Relaxed structures: F-43m ZnS(110) on P63mc MgTe(11-20)

6 cells of ZnS(110) on 2 of MgTe(11-20), with [1-10] along [0001]; the film is strained by −2.1% and −2.1% in the plane and +1.7% along its normal. The learned potential PET-MAD placed the film on the substrate, for up to three pairs of terminations. DFT then relaxed up to 6 Å on each side of the interface, with the rest of the substrate held and the rest of the film rigid, and the same atoms of each slab alone.

The interface (32 Mg, 60 S, 32 Te and 60 Zn atoms), relaxed in r2SCAN+rVV10:
184
Lattice="7.4361 0 0 0 15.7768 0 0 0 50.4" pbc="T T F"
Te 4.574 1.471 7.309
Te 0.86 6.428 7.313
Te 4.574 9.36 7.309
Te 0.86 14.316 7.313
Mg 7.114 0.871 8.031
Mg 3.399 7.025 8.033
Mg 7.114 8.76 8.031
Mg 3.399 14.914 8.033
Mg 3.771 2.609 9.695
Mg 0.056 5.284 9.693
Mg 3.771 10.497 9.695
Mg 0.056 13.173 9.693
Te 0.951 2.617 9.766
Te 4.671 5.275 9.763
Te 0.951 10.505 9.766
Te 4.671 13.163 9.763
Mg 0.02 1.315 12.042
Te 4.665 1.315 12.042
Te 0.947 6.574 12.042
Mg 3.738 6.574 12.042
Mg 0.02 9.203 12.042
Te 4.665 9.203 12.042
Te 0.947 14.462 12.042
Mg 3.738 14.462 12.042
Te 0.947 2.63 14.32
Mg 3.738 2.63 14.32
Mg 0.02 5.259 14.32
Te 4.665 5.259 14.32
Te 0.947 10.518 14.32
Mg 3.738 10.518 14.32
Mg 0.02 13.147 14.32
Te 4.665 13.147 14.32
Mg 0.02 1.315 16.597
Te 4.665 1.315 16.597
Te 0.947 6.574 16.597
Mg 3.738 6.574 16.597
Mg 0.02 9.203 16.597
Te 4.665 9.203 16.597
Te 0.947 14.462 16.597
Mg 3.738 14.462 16.597
Te 4.703 5.083 18.739
Te 0.978 2.706 18.831
Te 0.959 10.479 18.842
Mg 3.732 10.692 18.773
Mg 0.043 5.334 18.916
Mg 0.015 13.098 18.871
Mg 3.765 2.45 18.994
Te 4.661 13.299 18.97
Mg 3.657 6.66 20.704
Te 4.747 9.146 20.823
Mg 7.403 1.292 20.961
Te 0.997 14.565 21.026
Mg 0.049 9.211 21.199
Te 0.971 6.525 21.301
Te 4.664 1.337 21.46
Mg 3.754 14.369 21.453
Te 1.206 11.129 22.798
Te 4.833 5.756 23
Mg 3.716 10.127 23.139
Mg 7.335 4.684 23.212
Te 1.084 2.213 23.312
Mg 3.589 3.305 23.295
Te 4.854 12.618 23.375
Mg 7.392 13.54 23.383
Zn 1.195 10.7 25.431
S 3.042 15.03 25.377
S 6.995 14.973 25.442
S 6.702 9.521 25.477
S 3.216 9.584 25.52
Zn 1.305 0.724 25.551
S 3.205 4.282 25.697
S 6.897 4.55 25.68
Zn 4.951 5.804 25.676
Zn 5.032 11.074 25.682
Zn 4.997 0.127 25.892
Zn 1.406 5.5 26.215
S 1.302 12.243 27.317
Zn 3.06 13.75 27.32
Zn 6.947 13.666 27.411
S 5.066 1.751 27.513
Zn 6.887 3.156 27.543
Zn 3.223 8.501 27.536
Zn 6.801 8.525 27.484
S 4.989 12.446 27.506
S 1.284 1.81 27.576
Zn 3.185 3.06 27.631
S 5.002 7.079 27.562
S 1.308 7.204 27.627
Zn 1.292 11.123 29.37
Zn 5.02 11.126 29.412
S 3.146 14.926 29.39
S 6.889 14.918 29.402
Zn 1.297 0.497 29.48
Zn 5.021 0.482 29.48
S 3.154 4.449 29.466
S 6.872 4.457 29.453
Zn 1.295 5.814 29.478
Zn 5.011 5.8 29.463
S 6.869 9.75 29.45
S 3.162 9.767 29.458
S 1.297 1.83 31.372
S 5.015 1.83 31.372
Zn 3.157 3.182 31.373
Zn 6.875 3.182 31.373
S 1.297 7.089 31.372
S 5.015 7.089 31.372
Zn 3.157 8.441 31.373
Zn 6.875 8.441 31.373
S 1.297 12.348 31.372
S 5.015 12.348 31.372
Zn 3.157 13.7 31.373
Zn 6.875 13.7 31.373
Zn 1.298 0.553 33.305
Zn 5.016 0.553 33.305
S 3.156 4.46 33.304
S 6.874 4.46 33.304
Zn 1.298 5.811 33.305
Zn 5.016 5.811 33.305
S 3.156 9.719 33.304
S 6.874 9.719 33.304
Zn 1.298 11.07 33.305
Zn 5.016 11.07 33.305
S 3.156 14.978 33.304
S 6.874 14.978 33.304
S 1.297 1.83 35.236
S 5.015 1.83 35.236
Zn 3.157 3.182 35.236
Zn 6.875 3.182 35.236
S 1.297 7.089 35.236
S 5.015 7.089 35.236
Zn 3.157 8.441 35.236
Zn 6.875 8.441 35.236
S 1.297 12.348 35.236
S 5.015 12.348 35.236
Zn 3.157 13.7 35.236
Zn 6.875 13.7 35.236
Zn 1.298 0.553 37.168
Zn 5.016 0.553 37.168
S 3.156 4.46 37.167
S 6.874 4.46 37.167
Zn 1.298 5.811 37.168
Zn 5.016 5.811 37.168
S 3.156 9.719 37.167
S 6.874 9.719 37.167
Zn 1.298 11.07 37.168
Zn 5.016 11.07 37.168
S 3.156 14.978 37.167
S 6.874 14.978 37.167
S 1.296 1.809 39.122
S 5.015 1.809 39.122
Zn 3.156 3.17 39.068
Zn 6.874 3.17 39.068
S 1.296 7.068 39.122
S 5.015 7.068 39.122
Zn 3.156 8.429 39.068
Zn 6.874 8.429 39.068
S 1.296 12.327 39.122
S 5.015 12.327 39.122
Zn 3.156 13.688 39.068
Zn 6.874 13.688 39.068
S 3.154 4.465 40.995
S 6.872 4.465 40.995
S 3.154 9.724 40.995
S 6.872 9.724 40.995
S 3.154 14.983 40.995
S 6.872 14.983 40.995
Zn 1.296 0.567 41.117
Zn 5.015 0.567 41.117
Zn 1.296 5.826 41.117
Zn 5.015 5.826 41.117
Zn 1.296 11.085 41.117
Zn 5.015 11.085 41.117
Zn 3.15 2.806 42.523
Zn 6.868 2.806 42.523
Zn 3.15 8.065 42.523
Zn 6.868 8.065 42.523
Zn 3.15 13.324 42.523
Zn 6.868 13.324 42.523
S 1.292 1.725 43.108
S 5.01 1.725 43.108
S 1.292 6.983 43.108
S 5.01 6.983 43.108
S 1.292 12.242 43.108
S 5.01 12.242 43.108

The strained slab of F-43m ZnS(110) alone (60 S and 60 Zn atoms), relaxed in r2SCAN+rVV10:
120
Lattice="7.4361 0 0 0 15.7768 0 0 0 30.72" pbc="T T F"
S 3.153 4.352 6.522
S 6.871 4.351 6.521
S 3.153 9.61 6.521
S 6.871 9.61 6.522
S 3.153 14.869 6.522
S 6.872 14.869 6.522
Zn 1.293 0.173 7.106
Zn 5.012 0.172 7.107
Zn 1.293 5.431 7.106
Zn 5.011 5.431 7.106
Zn 1.293 10.689 7.106
Zn 5.011 10.69 7.106
Zn 3.157 3.194 8.513
Zn 6.875 3.194 8.513
Zn 3.157 8.453 8.513
Zn 6.875 8.453 8.513
Zn 3.157 13.711 8.513
Zn 6.875 13.712 8.513
S 1.297 1.832 8.636
S 5.016 1.832 8.637
S 1.298 7.091 8.637
S 5.015 7.091 8.636
S 1.297 12.349 8.636
S 5.016 12.349 8.636
S 3.157 4.437 10.512
S 6.875 4.436 10.512
S 3.157 9.695 10.512
S 6.875 9.696 10.512
S 3.157 14.955 10.512
S 6.875 14.955 10.512
Zn 1.298 0.537 10.562
Zn 5.017 0.537 10.562
Zn 1.299 5.796 10.562
Zn 5.016 5.796 10.561
Zn 1.298 11.054 10.562
Zn 5.016 11.055 10.562
S 1.299 1.829 12.464
S 5.017 1.829 12.464
Zn 3.159 3.181 12.464
Zn 6.877 3.181 12.464
S 1.299 7.088 12.464
S 5.017 7.088 12.464
Zn 3.159 8.44 12.464
Zn 6.877 8.44 12.464
S 1.299 12.347 12.464
S 5.017 12.347 12.464
Zn 3.159 13.699 12.464
Zn 6.877 13.699 12.464
Zn 1.3 0.551 14.396
Zn 5.018 0.551 14.396
S 3.158 4.458 14.395
S 6.876 4.458 14.395
Zn 1.3 5.81 14.396
Zn 5.018 5.81 14.396
S 3.158 9.717 14.395
S 6.876 9.717 14.395
Zn 1.3 11.069 14.396
Zn 5.018 11.069 14.396
S 3.158 14.976 14.395
S 6.876 14.976 14.395
S 1.299 1.829 16.327
S 5.017 1.829 16.327
Zn 3.159 3.181 16.328
Zn 6.877 3.181 16.328
S 1.299 7.088 16.327
S 5.017 7.088 16.327
Zn 3.159 8.44 16.328
Zn 6.877 8.44 16.328
S 1.299 12.347 16.327
S 5.017 12.347 16.327
Zn 3.159 13.699 16.328
Zn 6.877 13.699 16.328
Zn 1.3 0.551 18.259
Zn 5.018 0.551 18.259
S 3.158 4.458 18.259
S 6.876 4.458 18.259
Zn 1.3 5.81 18.259
Zn 5.018 5.81 18.259
S 3.158 9.717 18.259
S 6.876 9.717 18.259
Zn 1.3 11.069 18.259
Zn 5.018 11.069 18.259
S 3.158 14.976 18.259
S 6.876 14.976 18.259
S 1.299 1.808 20.213
S 5.017 1.808 20.213
Zn 3.158 3.169 20.159
Zn 6.876 3.169 20.159
S 1.299 7.067 20.213
S 5.017 7.067 20.213
Zn 3.158 8.428 20.159
Zn 6.876 8.428 20.159
S 1.299 12.326 20.213
S 5.017 12.326 20.213
Zn 3.158 13.686 20.159
Zn 6.876 13.686 20.159
S 3.157 4.463 22.086
S 6.875 4.463 22.086
S 3.157 9.723 22.086
S 6.875 9.723 22.086
S 3.157 14.981 22.086
S 6.875 14.981 22.086
Zn 1.299 0.566 22.209
Zn 5.017 0.566 22.209
Zn 1.299 5.825 22.209
Zn 5.017 5.825 22.209
Zn 1.299 11.084 22.209
Zn 5.017 11.084 22.209
Zn 3.152 2.804 23.615
Zn 6.87 2.804 23.615
Zn 3.152 8.063 23.615
Zn 6.87 8.063 23.615
Zn 3.152 13.322 23.615
Zn 6.87 13.322 23.615
S 1.295 1.723 24.199
S 5.013 1.723 24.199
S 1.295 6.982 24.199
S 5.013 6.982 24.199
S 1.295 12.241 24.199
S 5.013 12.241 24.199
